Relaxed structures: Ia-3 AgSbF6(100) on F-43m GaN(100)

1 cell of AgSbF6(100) on 10 of GaN(100), with [010] along [02-1]; the film is strained by +4.9% and +4.9% in the plane and −3.7% along its normal. The learned potential PET-MAD placed the film on the substrate, for up to three pairs of terminations. DFT then relaxed up to 6 Å on each side of the interface, with the rest of the substrate held and the rest of the film rigid, and the same atoms of each slab alone.

The interface (16 Ag, 96 F, 90 Ga, 90 N and 16 Sb atoms), relaxed in r2SCAN+rVV10:
308
Lattice="-3.1795 9.5386 0 -9.5386 -3.1795 0 0 0 51.2" pbc="T T F"
Ga -7.947 -1.59 6.741
Ga -11.127 1.589 6.741
Ga -4.768 1.589 6.741
Ga -7.947 4.769 6.741
Ga -4.768 7.948 6.741
N -9.617 -1.588 7.303
N -6.281 -1.588 7.309
N -9.461 1.591 7.309
N -6.438 1.592 7.303
N -3.102 1.591 7.309
N -9.617 4.771 7.303
N -6.281 4.771 7.309
N -3.258 4.771 7.303
N -6.438 7.951 7.303
N -3.102 7.95 7.309
Ga -9.537 0 8.436
Ga -6.36 0.003 8.436
Ga -3.178 0.001 8.436
Ga -0.001 0.003 8.436
Ga -9.539 3.183 8.436
Ga -6.358 3.18 8.436
Ga -3.18 3.183 8.436
Ga -9.537 6.36 8.436
Ga -6.36 6.362 8.436
Ga -3.178 6.359 8.436
N -7.949 0.005 9.565
N -4.769 -0.003 9.564
N -1.59 0.005 9.565
N -11.128 3.185 9.565
N -7.949 3.177 9.564
N -4.769 3.185 9.565
N -1.589 3.177 9.564
N -11.128 6.356 9.564
N -7.949 6.364 9.565
N -4.769 6.356 9.564
Ga -7.948 -1.589 10.685
Ga -4.769 -1.589 10.686
Ga -7.948 1.591 10.686
Ga -4.769 1.591 10.685
Ga -1.589 1.591 10.686
Ga -11.128 4.77 10.686
Ga -7.948 4.771 10.685
Ga -4.769 4.77 10.686
Ga -1.589 4.771 10.685
Ga -4.769 7.95 10.685
N -9.539 -1.59 11.805
N -6.359 -1.59 11.805
N -9.539 1.59 11.805
N -6.359 1.59 11.805
N -3.18 1.59 11.805
N -9.539 4.769 11.805
N -6.359 4.769 11.805
N -3.18 4.769 11.805
N -6.359 7.949 11.805
N -3.18 7.949 11.805
Ga -9.539 0 12.929
Ga -6.359 0 12.929
Ga -3.18 0 12.929
Ga 0 0 12.929
Ga -9.539 3.18 12.929
Ga -6.359 3.18 12.929
Ga -3.18 3.18 12.929
Ga -9.539 6.359 12.929
Ga -6.359 6.359 12.929
Ga -3.179 6.359 12.929
N -7.949 0 14.053
N -4.769 0 14.053
N -1.59 0 14.053
N -11.128 3.179 14.053
N -7.949 3.179 14.053
N -4.769 3.179 14.053
N -1.59 3.179 14.053
N -11.128 6.359 14.053
N -7.949 6.359 14.053
N -4.769 6.359 14.053
Ga -7.949 -1.59 15.177
Ga -4.769 -1.59 15.177
Ga -7.949 1.59 15.177
Ga -4.769 1.59 15.177
Ga -1.59 1.59 15.177
Ga -11.128 4.769 15.177
Ga -7.949 4.769 15.177
Ga -4.769 4.769 15.177
Ga -1.59 4.769 15.177
Ga -4.769 7.949 15.177
N -9.539 -1.59 16.301
N -6.359 -1.59 16.301
N -9.539 1.59 16.301
N -6.359 1.59 16.301
N -3.18 1.59 16.301
N -9.539 4.769 16.301
N -6.359 4.769 16.301
N -3.18 4.769 16.301
N -6.359 7.949 16.301
N -3.18 7.949 16.301
Ga -9.539 0 17.425
Ga -6.359 0 17.425
Ga -3.18 0 17.425
Ga 0 0 17.425
Ga -9.539 3.18 17.425
Ga -6.359 3.18 17.425
Ga -3.18 3.18 17.425
Ga -9.539 6.359 17.425
Ga -6.359 6.359 17.425
Ga -3.179 6.359 17.425
N -7.949 0 18.549
N -4.769 0 18.549
N -1.59 0 18.549
N -11.128 3.179 18.549
N -7.949 3.179 18.549
N -4.769 3.179 18.549
N -1.59 3.179 18.549
N -11.128 6.359 18.549
N -7.949 6.359 18.549
N -4.769 6.359 18.549
Ga -7.949 -1.59 19.674
Ga -4.769 -1.59 19.674
Ga -7.949 1.59 19.674
Ga -4.769 1.59 19.674
Ga -1.59 1.59 19.674
Ga -11.128 4.769 19.674
Ga -7.949 4.769 19.674
Ga -4.769 4.769 19.674
Ga -1.59 4.769 19.674
Ga -4.769 7.949 19.674
N -9.536 -1.589 20.79
N -6.358 -1.591 20.797
N -9.534 1.586 20.788
N -6.358 1.587 20.794
N -3.18 1.581 20.794
N -9.537 4.777 20.794
N -6.36 4.771 20.794
N -3.184 4.772 20.788
N -6.36 7.949 20.797
N -3.182 7.948 20.79
Ga -9.527 -0.002 21.913
Ga -6.355 -0.002 21.92
Ga -3.175 -0.005 21.925
Ga 0 0 21.908
Ga -9.544 3.178 21.901
Ga -6.359 3.179 21.909
Ga -3.173 3.179 21.9
Ga -9.542 6.363 21.926
Ga -6.362 6.359 21.92
Ga -3.19 6.36 21.913
N -7.932 -0.009 23.048
N -4.774 -0.004 23.049
N -1.575 0.002 23.038
N -11.13 3.173 23.004
N -7.952 3.176 23.019
N -4.764 3.18 23.018
N -1.587 3.184 23.004
N -11.142 6.356 23.038
N -7.942 6.36 23.049
N -4.785 6.367 23.047
Ga -1.589 4.768 24.146
Ga -7.981 -1.608 24.182
Ga -7.978 1.602 24.154
Ga -4.718 1.607 24.156
Ga -1.575 1.614 24.154
Ga -11.142 4.743 24.153
Ga -7.998 4.749 24.157
Ga -4.738 4.755 24.151
Ga -7.948 7.947 24.177
Ga -4.736 7.965 24.181
N -6.344 1.615 25.246
N -6.37 4.74 25.245
N -6.358 -1.664 25.301
N -9.553 -1.625 25.314
N -9.551 1.656 25.265
N -3.151 1.693 25.263
N -9.566 4.662 25.261
N -3.167 4.699 25.263
N -6.357 8.021 25.302
N -3.164 7.981 25.312
Ga -9.57 0.028 26.008
Ga -3.149 6.328 26.006
Ga -3.053 0.114 26.095
Ga -9.664 6.242 26.092
Ga -6.353 3.178 26.161
Ag -6.283 0.045 26.697
Ag -6.411 6.31 26.695
F -1.545 -0.378 27.586
F -7.727 3.073 27.622
F -4.979 3.282 27.626
F -11.145 6.718 27.593
F -8.82 0.503 27.98
F -3.859 5.842 27.989
F -3.836 0.369 28.074
F -8.849 5.972 28.063
F -10.303 2.754 28.343
F -2.387 3.571 28.314
F -6.241 -1.074 28.785
F -6.435 7.412 28.788
Sb -8.688 2.136 29.061
Sb -3.987 4.199 29.057
Sb -2.496 -0.445 29.27
Sb -10.177 6.783 29.271
F -6.984 1.503 29.614
F -5.68 4.844 29.635
F -1.75 1.226 29.747
F -10.92 5.11 29.747
F -8.401 -1.815 30.126
F -4.219 2.629 30.098
F -8.452 3.705 30.103
F -4.267 8.155 30.119
F -9.561 1.204 30.462
F -3.089 5.114 30.455
F -3.75 -0.352 30.679
F -8.916 6.687 30.673
Ag -10.108 -0.913 31.689
Ag -5.435 1.095 31.69
Ag -7.227 5.239 31.688
Ag -2.562 7.233 31.683
F -1.498 0.134 32.364
F -7.462 2.124 32.356
F -5.202 4.211 32.37
F -11.177 6.193 32.359
F -6.947 -0.85 32.674
F -2.877 2.819 32.698
F -9.783 3.509 32.678
F -5.719 7.18 32.674
F -4.078 -0.176 33.243
F -9.72 0.834 33.231
F -2.949 5.5 33.248
F -8.593 6.502 33.235
Sb -8.718 2.368 33.766
Sb -3.948 3.963 33.78
Sb -10.312 7.14 33.765
Sb -5.538 8.726 33.773
F -8.848 -1.757 34.298
F -4.953 2.426 34.304
F -7.717 3.905 34.295
F -3.821 8.092 34.307
F -2.186 0.737 34.863
F -7.651 1.232 34.863
F -5.019 5.099 34.87
F -10.485 5.587 34.852
F -6.268 -1.448 35.171
F -9.97 2.611 35.18
F -2.695 3.723 35.192
F -6.402 7.778 35.181
Ag -10.311 -0.815 36.077
Ag -5.541 0.78 36.08
Ag -11.893 3.956 36.075
Ag -7.139 5.549 36.074
F -8.381 -2.148 36.984
F -4.818 3.014 36.974
F -7.857 3.313 36.978
F -4.282 8.483 36.971
F -3.424 0.329 37.292
F -8.898 0.821 37.289
F -3.767 5.509 37.288
F -9.236 5.998 37.313
F -2.234 3.322 37.85
F -6.54 7.194 37.846
F -6.128 -0.859 37.863
F -10.437 3.004 37.858
Sb -8.718 2.367 38.388
Sb -3.953 3.96 38.38
Sb -10.307 7.142 38.395
Sb -5.538 8.727 38.381
F -1.357 0.725 38.91
F -7.001 1.733 38.922
F -5.668 4.602 38.912
F -11.312 5.606 38.919
F -8.198 -1.26 39.485
F -4.126 2.407 39.467
F -8.545 3.916 39.478
F -4.472 7.591 39.478
F -3.611 -0.568 39.795
F -9.581 1.419 39.796
F -3.088 4.911 39.786
F -9.054 6.903 39.807
Ag -5.624 0.605 40.644
Ag -0.981 2.434 40.562
Ag -11.677 3.881 40.559
Ag -7.028 5.734 40.629
F -7.378 2.068 41.586
F -5.3 4.252 41.58
F -1.632 0.345 41.835
F -11.027 5.969 41.836
F -6.99 -1.008 41.934
F -5.668 7.326 41.942
F -2.905 2.983 42.051
F -9.761 3.333 42.06
F -4.209 -0.16 42.447
F -9.572 0.721 42.377
F -3.109 5.593 42.368
F -8.459 6.456 42.442
Sb -2.535 -0.736 43.142
Sb -8.553 2.226 43.071
Sb -4.12 4.079 43.058
Sb -10.125 7.053 43.141
F -4.979 2.535 43.671
F -7.689 3.766 43.685
F -8.695 -1.992 43.762
F -3.962 8.311 43.762
F -7.584 1 44.103
Ag -0.964 2.568 44.142
Ag -11.694 3.747 44.124
F -5.095 5.291 44.093
F -2.478 0.777 44.318
F -10.202 5.536 44.312
F -6.146 -1.471 44.484
F -9.877 2.269 44.48
F -2.799 4.033 44.468
F -6.51 7.787 44.484

The strained slab of Ia-3 AgSbF6(100) alone (16 Ag, 96 F and 16 Sb atoms), relaxed in r2SCAN+rVV10:
128
Lattice="-3.1795 9.5386 0 -9.5386 -3.1795 0 0 0 30.24" pbc="T T F"
F -8.46 -2.259 6.732
F -7.722 2.948 6.721
F -4.884 3.336 6.738
F -4.2 8.545 6.723
F -3.225 0.509 6.896
F -9.421 5.797 6.9
Ag -5.499 1.059 7.047
F -8.808 0.578 7.128
Ag -7.153 5.235 7.073
F -3.803 5.709 7.142
F -6.534 7.433 7.443
F -6.132 -1.129 7.458
F -10.351 2.851 7.518
F -2.261 3.439 7.571
Sb -2.262 -0.658 8.062
Sb -8.744 2.143 8.14
Sb -10.395 6.953 8.07
Sb -3.88 4.15 8.162
F -1.274 0.811 8.745
F -11.369 5.472 8.749
F -7.04 1.539 8.836
F -5.59 4.76 8.838
F -8.431 3.759 9.125
F -4.201 2.542 9.155
F -8.083 -1.4 9.276
F -4.583 7.686 9.267
F -3.624 -0.333 9.372
F -9.03 6.632 9.379
F -9.605 1.339 9.625
F -3.032 4.967 9.648
Ag -10.17 -0.881 10.536
Ag -5.416 0.926 10.632
Ag -7.236 5.369 10.633
Ag -2.522 7.207 10.566
F -1.49 0.127 11.409
F -7.453 2.116 11.401
F -5.194 4.204 11.415
F -11.169 6.186 11.404
F -6.939 -0.857 11.719
F -2.868 2.812 11.743
F -9.775 3.502 11.723
F -5.71 7.173 11.72
F -4.069 -0.183 12.288
F -9.711 0.827 12.276
F -2.94 5.493 12.293
F -8.584 6.494 12.28
Sb -8.709 2.361 12.811
Sb -3.94 3.956 12.826
Sb -10.304 7.133 12.81
Sb -5.53 8.719 12.818
F -8.839 -1.764 13.343
F -4.945 2.419 13.349
F -7.708 3.898 13.341
F -3.813 8.085 13.353
F -2.178 0.73 13.909
F -7.643 1.225 13.909
F -5.01 5.092 13.915
F -10.477 5.58 13.898
F -6.26 -1.456 14.216
F -9.962 2.604 14.226
F -2.687 3.716 14.237
F -6.393 7.771 14.226
Ag -10.303 -0.822 15.122
Ag -5.533 0.773 15.126
Ag -11.884 3.949 15.12
Ag -7.131 5.542 15.119
F -8.373 -2.155 16.029
F -4.81 3.007 16.019
F -7.848 3.306 16.023
F -4.274 8.476 16.016
F -3.416 0.322 16.337
F -8.89 0.814 16.334
F -3.759 5.502 16.334
F -9.227 5.991 16.358
F -6.12 -0.866 16.908
F -10.428 2.997 16.903
F -2.225 3.315 16.895
F -6.532 7.187 16.891
Sb -8.71 2.36 17.433
Sb -3.944 3.953 17.425
Sb -10.299 7.135 17.44
Sb -5.53 8.72 17.426
F -1.349 0.718 17.955
F -6.992 1.726 17.967
F -5.66 4.595 17.958
F -11.304 5.599 17.964
F -8.19 -1.267 18.53
F -4.118 2.4 18.512
F -8.537 3.909 18.523
F -4.463 7.584 18.523
F -3.603 -0.575 18.84
F -9.573 1.412 18.841
F -3.08 4.904 18.831
F -9.046 6.896 18.852
Ag -0.972 2.427 19.607
Ag -11.669 3.874 19.604
Ag -5.616 0.598 19.689
Ag -7.02 5.727 19.674
F -7.369 2.061 20.631
F -5.292 4.245 20.625
F -1.623 0.338 20.88
F -11.019 5.962 20.881
F -6.981 -1.015 20.979
F -5.659 7.319 20.988
F -2.896 2.976 21.096
F -9.753 3.326 21.105
F -9.563 0.714 21.422
F -3.101 5.586 21.413
F -4.201 -0.167 21.492
F -8.451 6.449 21.487
Sb -8.545 2.219 22.116
Sb -4.112 4.072 22.103
Sb -2.526 -0.743 22.187
Sb -10.116 7.046 22.186
F -4.97 2.528 22.716
F -7.681 3.759 22.73
F -8.687 -1.999 22.807
F -3.953 8.304 22.807
F -7.576 0.993 23.148
F -5.087 5.284 23.138
Ag -0.956 2.561 23.187
Ag -11.686 3.74 23.169
F -2.47 0.77 23.363
F -10.194 5.529 23.357
F -6.137 -1.478 23.529
F -9.869 2.262 23.525
F -2.79 4.026 23.513
F -6.501 7.779 23.529

The interface (16 Ag, 96 F, 90 Ga, 90 N and 16 Sb atoms), relaxed in r2SCAN+rVV10:
308
Lattice="-3.1795 9.5386 0 -9.5386 -3.1795 0 0 0 51.84" pbc="T T F"
N -9.602 -1.588 6.773
N -6.423 1.591 6.773
N -9.602 4.771 6.773
N -3.243 4.771 6.773
N -6.423 7.95 6.773
Ga -9.533 -2.916 7.984
Ga -9.533 -0.263 7.99
Ga -3.174 -0.263 7.99
Ga -6.354 0.264 7.984
Ga -6.354 2.916 7.99
Ga -9.533 3.443 7.984
Ga -3.174 3.443 7.984
Ga -9.533 6.096 7.99
Ga -3.174 6.096 7.99
Ga -6.354 6.623 7.984
N -7.947 -0.003 9.092
N -4.769 0.005 9.091
N -1.588 -0.003 9.092
N -11.127 3.177 9.092
N -7.949 3.185 9.091
N -4.768 3.177 9.092
N -1.59 3.185 9.091
N -11.128 6.364 9.091
N -7.947 6.356 9.092
N -4.769 6.364 9.091
Ga -7.931 -1.589 10.23
Ga -4.786 -1.589 10.225
Ga -11.111 1.59 10.23
Ga -7.966 1.59 10.225
Ga -4.752 1.59 10.23
Ga -1.607 1.59 10.225
Ga -11.146 4.77 10.225
Ga -7.931 4.77 10.23
Ga -4.786 4.77 10.225
Ga -4.752 7.95 10.23
N -9.539 -1.59 11.332
N -6.358 -1.589 11.346
N -9.538 1.59 11.346
N -6.36 1.59 11.332
N -3.179 1.59 11.346
N -9.539 4.77 11.332
N -6.358 4.77 11.346
N -3.18 4.77 11.332
N -6.36 7.949 11.332
N -3.179 7.949 11.346
Ga -9.539 0 12.466
Ga -6.359 0 12.466
Ga -3.18 0 12.466
Ga 0 0 12.466
Ga -9.539 3.18 12.466
Ga -6.359 3.18 12.466
Ga -3.18 3.18 12.466
Ga -9.539 6.359 12.466
Ga -6.359 6.359 12.466
Ga -3.179 6.359 12.466
N -7.949 0 13.59
N -4.769 0 13.59
N -1.59 0 13.59
N -11.128 3.179 13.59
N -7.949 3.179 13.59
N -4.769 3.179 13.59
N -1.59 3.179 13.59
N -11.128 6.359 13.59
N -7.949 6.359 13.59
N -4.769 6.359 13.59
Ga -7.949 -1.59 14.714
Ga -4.769 -1.59 14.714
Ga -7.949 1.59 14.714
Ga -4.769 1.59 14.714
Ga -1.59 1.59 14.714
Ga -11.128 4.769 14.714
Ga -7.949 4.769 14.714
Ga -4.769 4.769 14.714
Ga -1.59 4.769 14.714
Ga -4.769 7.949 14.714
N -9.539 -1.59 15.839
N -6.359 -1.59 15.839
N -9.539 1.59 15.839
N -6.359 1.59 15.839
N -3.18 1.59 15.839
N -9.539 4.769 15.839
N -6.359 4.769 15.839
N -3.18 4.769 15.839
N -6.359 7.949 15.839
N -3.18 7.949 15.839
Ga -9.539 0 16.963
Ga -6.359 0 16.963
Ga -3.18 0 16.963
Ga 0 0 16.963
Ga -9.539 3.18 16.963
Ga -6.359 3.18 16.963
Ga -3.18 3.18 16.963
Ga -9.539 6.359 16.963
Ga -6.359 6.359 16.963
Ga -3.179 6.359 16.963
N -7.949 0 18.087
N -4.769 0 18.087
N -1.59 0 18.087
N -11.128 3.179 18.087
N -7.949 3.179 18.087
N -4.769 3.179 18.087
N -1.59 3.179 18.087
N -11.128 6.359 18.087
N -7.949 6.359 18.087
N -4.769 6.359 18.087
Ga -7.949 -1.59 19.211
Ga -4.769 -1.59 19.211
Ga -7.949 1.59 19.211
Ga -4.769 1.59 19.211
Ga -1.59 1.59 19.211
Ga -11.128 4.769 19.211
Ga -7.949 4.769 19.211
Ga -4.769 4.769 19.211
Ga -1.59 4.769 19.211
Ga -4.769 7.949 19.211
N -9.539 -1.59 20.335
N -6.359 -1.59 20.335
N -9.539 1.59 20.335
N -6.359 1.59 20.335
N -3.18 1.59 20.335
N -9.539 4.769 20.335
N -6.359 4.769 20.335
N -3.18 4.769 20.335
N -6.359 7.949 20.335
N -3.18 7.949 20.335
Ga -0.006 0.003 21.447
Ga -9.534 6.359 21.446
Ga -9.557 0.002 21.462
Ga -6.361 0.005 21.453
Ga -3.204 0.004 21.456
Ga -9.513 3.175 21.461
Ga -6.352 3.178 21.463
Ga -3.178 3.179 21.463
Ga -6.357 6.356 21.454
Ga -3.171 6.355 21.452
N -11.127 6.36 22.536
N -7.955 0.017 22.57
N -4.79 0.013 22.587
N -1.607 0.027 22.555
N -11.111 3.153 22.564
N -7.923 3.184 22.604
N -4.764 3.162 22.601
N -1.605 3.186 22.605
N -4.764 6.346 22.555
N -7.948 6.351 22.576
Ga -11.089 4.759 23.638
Ga -4.781 7.963 23.641
Ga -7.969 -1.588 23.651
Ga -4.799 -1.599 23.695
Ga -11.112 1.604 23.735
Ga -7.936 1.58 23.718
Ga -4.768 1.588 23.745
Ga -1.629 1.581 23.717
Ga -7.93 4.79 23.733
Ga -4.755 4.765 23.695
N -6.356 7.971 24.742
N -3.155 7.961 24.681
N -9.557 -1.569 24.784
N -6.421 -1.632 24.781
N -9.551 4.752 24.813
N -9.509 1.593 24.852
N -6.346 1.57 24.911
N -3.207 1.573 24.921
N -6.3 4.803 24.855
N -3.19 4.772 24.857
Ga -12.477 6.365 25.784
Ga -3.412 6.411 25.85
Ga -6.236 -0.087 25.926
Ga -6.616 3.214 25.944
Ga -3.334 -0.069 25.981
Ga -9.727 -0.013 25.975
Ga -9.299 3.177 25.973
Ga -2.884 3.192 26.007
Ga -9.715 6.311 25.982
Ga -6.204 6.435 25.975
N -4.814 -0.464 27.026
N -4.744 6.9 26.978
F -7.934 -0.174 27.069
N -7.938 3.505 27.109
N -11.19 6.365 27.076
N -1.533 3.28 27.157
F -2.168 0.322 27.717
Ag -7.988 7.13 27.747
Ag -3.095 8.136 27.934
F -4.157 1.862 28.124
F -10.527 3.308 28.438
F -3.949 4.593 28.379
F -9.084 5.477 28.801
F -6.454 5.544 28.82
F -6.62 1.115 28.866
F -9.329 1.035 29.041
F -9.142 -1.562 29.345
Sb -7.924 -0.153 29.274
F -6.542 -1.442 29.405
F -3.695 -1.03 29.447
Sb -3.17 0.828 29.387
F -4.175 7.022 29.773
F -2.413 2.477 29.927
Sb -4.898 5.25 29.867
F -8.048 3.154 29.987
Sb -9.67 4.087 29.955
F -11.296 5.082 30.22
F -5.469 3.492 30.256
F -1.718 0.128 30.424
F -4.499 0.975 30.719
F -3.41 4.928 31.002
F -7.844 0.205 31.126
F -10.358 2.739 31.089
F -8.904 5.199 31.305
F -5.952 5.99 31.277
Ag -8.009 7.238 31.806
Ag -6.548 2.195 32.001
Ag -1.68 3.695 31.974
Ag -3.445 8.394 31.988
F -7.242 -1.897 32.922
F -3.189 1.813 32.925
F -5.252 4.064 32.929
F -10.736 4.581 32.935
F -9.743 -0.871 33.243
F -4.554 -0.524 33.239
F -3.882 6.393 33.24
F -8.227 3.556 33.264
F -1.885 -0.439 33.801
F -7.566 0.683 33.797
F -10.415 2.005 33.814
F -6.552 6.314 33.808
Sb -8.191 -1.039 34.331
Sb -3.426 0.553 34.331
Sb -9.785 3.727 34.346
Sb -5.011 5.321 34.339
F -8.82 -2.762 34.861
F -4.969 1.54 34.863
F -3.474 4.328 34.873
F -9.159 5.453 34.87
F -6.642 -1.21 35.429
F -2.288 1.624 35.418
F -11.336 3.902 35.435
F -6.147 4.253 35.429
F -3.668 -0.709 35.736
F -9.137 -0.183 35.746
F -4.771 6.58 35.747
F -8.841 2.869 35.758
Ag -6.601 2.146 36.642
Ag -1.828 3.728 36.64
Ag -8.195 6.912 36.646
Ag -3.43 8.508 36.639
F -8.431 -2.295 37.544
F -4.377 1.402 37.55
F -4.062 4.462 37.536
F -9.548 4.993 37.539
F -7.062 0.034 37.855
F -1.868 0.377 37.879
F -10.913 2.655 37.854
F -6.564 5.488 37.858
F -4.056 -1.174 38.428
F -9.731 -0.045 38.423
F -8.244 2.74 38.415
F -4.386 7.042 38.411
Sb -9.786 3.733 38.945
Sb -5.012 5.32 38.946
Sb -8.191 -1.038 38.953
Sb -3.426 0.548 38.961
F -6.653 -2.031 39.488
F -2.8 2.274 39.484
F -5.641 3.597 39.476
F -11.328 4.72 39.478
F -9.326 -2.106 40.044
F -8.647 4.803 40.033
F -3.463 5.149 40.044
F -4.977 0.722 40.05
F -2.482 -0.311 40.372
F -7.951 0.221 40.361
F -10.027 2.471 40.351
F -5.958 6.176 40.361
Ag -6.781 2.271 41.127
Ag -1.639 3.601 41.124
Ag -8.104 7.082 41.21
Ag -3.511 8.309 41.194
F -10.827 4.636 42.145
F -7.148 -1.931 42.151
F -2.919 1.828 42.401
F -5.501 4.045 42.4
F -4.454 -0.396 42.499
F -3.968 6.264 42.508
F -9.589 -0.783 42.625
F -8.375 3.481 42.616
F -7.386 0.632 42.942
F -10.585 2.078 42.933
F -1.768 -0.518 43.008
F -6.643 6.41 43.013
Sb -7.979 -1.085 43.636
Sb -9.981 3.795 43.623
Sb -3.245 0.455 43.706
Sb -5.178 5.415 43.707
F -9.261 5.408 44.237
F -8.693 -2.701 44.251
F -4.69 1.559 44.327
F -3.733 4.309 44.327
F -6.417 -1.125 44.669
Ag -6.878 2.177 44.708
Ag -1.542 3.694 44.69
F -11.535 3.848 44.658
F -2.078 1.427 44.877
F -6.354 4.463 44.883
F -3.577 -0.793 45.049
F -8.807 -0.052 45.045
F -9.152 2.765 45.033
F -4.842 6.662 45.049
